Relaxed surfaces of Hf3GaC2 (P63/mmc)

Miller indices refer to the conventional cell with roughly a = 3.3 Å, c = 19.3 Å. A slab's termination, or an adsorbate's site, needn't be the most stable one. Unless it was free, the lattice is the bulk crystal's, which may come from another functional.

A (0001) slab (4 C, 2 Ga and 6 Hf atoms), relaxed in RPBE with the first 6 atoms held:
12
Lattice="3.321 0 0 -1.6605 2.8761 0 0 0 32.1898" pbc="T T F"
Hf 1.661 0.959 6.267
C 0 1.917 7.415
Hf 0 0 8.833
C 1.661 0.959 10.223
Hf 0 1.917 11.399
Ga 0 0 13.696
Hf 0 1.917 16.002
C 1.661 0.959 17.17
Hf 0 0 18.579
C 0 1.917 19.958
Hf 1.661 0.959 21.156
Ga 0 0 23.417

A (0001) slab with H added as an adsorbate (16 C, 8 Ga, 1 H and 24 Hf atoms), relaxed in RPBE with the first 24 atoms held:
49
Lattice="6.6421 0 0 -3.321 5.7522 0 0 0 32.1898" pbc="T T F"
Ga 0 0 6.283
Ga 3.321 0 6.283
Ga -1.661 2.876 6.283
Ga 1.661 2.876 6.283
Hf 1.661 0.959 8.542
Hf 4.982 0.959 8.542
Hf 0 3.835 8.542
Hf 3.321 3.835 8.542
C 0 1.917 9.739
C 3.321 1.917 9.739
C -1.661 4.794 9.739
C 1.661 4.794 9.739
Hf 0 0 11.122
Hf 3.321 0 11.122
Hf -1.661 2.876 11.122
Hf 1.661 2.876 11.122
C 1.661 0.959 12.52
C 4.982 0.959 12.52
C 0 3.835 12.52
C 3.321 3.835 12.52
Hf 0 1.917 13.696
Hf 3.321 1.917 13.696
Hf -1.661 4.794 13.696
Hf 1.661 4.794 13.696
Ga 0 0 15.986
Ga -1.647 2.884 15.984
Ga 1.647 2.884 15.984
Ga 0 5.737 15.984
Hf 0 1.918 18.276
Hf 3.321 1.917 18.271
Hf -1.66 4.793 18.276
Hf 1.66 4.793 18.276
C 1.661 0.959 19.449
C 4.981 0.959 19.449
C 3.321 3.834 19.449
C 0 3.835 19.456
Hf 0 0 20.844
Hf 3.321 0.008 20.845
Hf 1.668 2.872 20.845
Hf 4.974 2.872 20.845
C 3.321 1.917 22.247
C 0 1.919 22.258
C -1.66 4.793 22.258
C 1.66 4.793 22.258
Hf 1.659 0.958 23.411
Hf 4.983 0.958 23.411
Hf 0 3.835 23.403
Hf 3.321 3.837 23.411
H 0 0 24.417

A (0001) slab with H added as an adsorbate (16 C, 8 Ga, 1 H and 24 Hf atoms), relaxed in RPBE with the first 24 atoms held:
49
Lattice="6.6421 0 0 -3.321 5.7522 0 0 0 32.1898" pbc="T T F"
Ga 0 0 6.283
Ga 3.321 0 6.283
Ga -1.661 2.876 6.283
Ga 1.661 2.876 6.283
Hf 1.661 0.959 8.542
Hf 4.982 0.959 8.542
Hf 0 3.835 8.542
Hf 3.321 3.835 8.542
C 0 1.917 9.739
C 3.321 1.917 9.739
C -1.661 4.794 9.739
C 1.661 4.794 9.739
Hf 0 0 11.122
Hf 3.321 0 11.122
Hf -1.661 2.876 11.122
Hf 1.661 2.876 11.122
C 1.661 0.959 12.52
C 4.982 0.959 12.52
C 0 3.835 12.52
C 3.321 3.835 12.52
Hf 0 1.917 13.696
Hf 3.321 1.917 13.696
Hf -1.661 4.794 13.696
Hf 1.661 4.794 13.696
Ga 0 0.002 15.985
Ga 3.321 0 15.988
Ga -1.659 2.875 15.985
Ga 1.659 2.875 15.985
Hf 0 1.917 18.271
Hf 3.321 1.915 18.277
Hf -1.659 4.795 18.277
Hf 1.659 4.795 18.277
C 3.321 3.835 19.443
C 1.661 0.958 19.454
C 4.981 0.958 19.454
C 0 3.836 19.454
Hf 0 0.001 20.841
Hf -1.659 2.875 20.841
Hf 1.659 2.875 20.841
Hf 3.321 0 20.863
C 0 1.917 22.163
C 3.321 1.911 22.281
C -1.655 4.797 22.281
C 1.655 4.797 22.281
Hf 1.605 0.991 23.426
Hf 5.037 0.991 23.426
Hf 0 3.771 23.426
Hf 3.321 3.835 23.403
H 0 1.917 24.651
